Relaxed crystal structures

Sr2IrO4 (I41/acd), relaxed in r2SCAN+rVV10:
{"group": "I4_1/acd", "origin": 2, "cell": {"a": 5.455, "c": 25.847}, "sites": [["Sr", "16d", 0, 0.25, 0.0502], ["Ir", "8a", 0, 0.25, 0.375], ["O", "16d", 0, 0.25, 0.2951], ["O", "16f", 0.1962, 0.4462, 0.125]]}

Sr2MoO4 (I4/mmm), relaxed in r2SCAN+rVV10:
{"group": "I4/mmm", "cell": {"a": 3.922, "c": 12.778}, "sites": [["Sr", "4e", 0, 0, 0.3521], ["Mo", "2a", 0, 0, 0], ["O", "4c", 0, 0.5, 0], ["O", "4e", 0, 0, 0.1632]]}

Sr4Zr4O11 (Pm), relaxed in r2SCAN+rVV10:
{"group": "Pm", "cell": {"a": 5.786, "b": 8.189, "c": 5.827, "beta": 90.1}, "sites": [["Sr", "1a", 0, 0, 0], ["Sr", "1a", 0.4913, 0, 0.5045], ["Sr", "1b", 0.4978, 0.5, 0.4561], ["Sr", "1b", 0.9788, 0.5, 0.9413], ["Zr", "2c", 0.495, 0.2497, 0.9747], ["Zr", "2c", 0.994, 0.2507, 0.4725], ["O", "1a", 0.5717, 0, 0.9493], ["O", "1a", 0.9269, 0, 0.4502], ["O", "1b", 0.0634, 0.5, 0.492], ["O", "2c", 0.2108, 0.2133, 0.7589], ["O", "2c", 0.2842, 0.2162, 0.2572], ["O", "2c", 0.7105, 0.2836, 0.6868], ["O", "2c", 0.7804, 0.2872, 0.1859]]}

Sr5Cu2O8 (I4/mmm), relaxed in r2SCAN+rVV10:
{"group": "I4/mmm", "cell": {"a": 8.037, "c": 6.488}, "sites": [["Sr", "2a", 0, 0, 0], ["Sr", "8h", 0.2762, 0.2762, 0], ["Cu", "4d", 0, 0.5, 0.25], ["O", "16n", 0, 0.2685, 0.2341]]}

Sr3Ti2O6 (I4/mmm), relaxed in r2SCAN+rVV10:
{"group": "I4/mmm", "cell": {"a": 3.897, "c": 19.999}, "sites": [["Sr", "2a", 0, 0, 0], ["Sr", "4e", 0, 0, 0.1824], ["Ti", "4e", 0, 0, 0.4031], ["O", "4e", 0, 0, 0.3054], ["O", "8g", 0, 0.5, 0.0894]]}

Sr4Cu2O7 (P21/c), relaxed in r2SCAN+rVV10:
{"group": "P2_1/c", "cell": {"a": 6.692, "b": 5.418, "c": 10.69, "beta": 113.66}, "sites": [["Sr", "4e", 0.712, 0.2756, 0.2948], ["Sr", "4e", 0.288, 0.2337, 0.9398], ["Cu", "4e", -0.0006, 0.2575, 0.1167], ["O", "2a", 0, 0, 0], ["O", "4e", -0.0006, 0.508, 0.2258], ["O", "4e", 0.3085, 0.2736, 0.1894], ["O", "4e", 0.6904, 0.265, 0.0353]]}
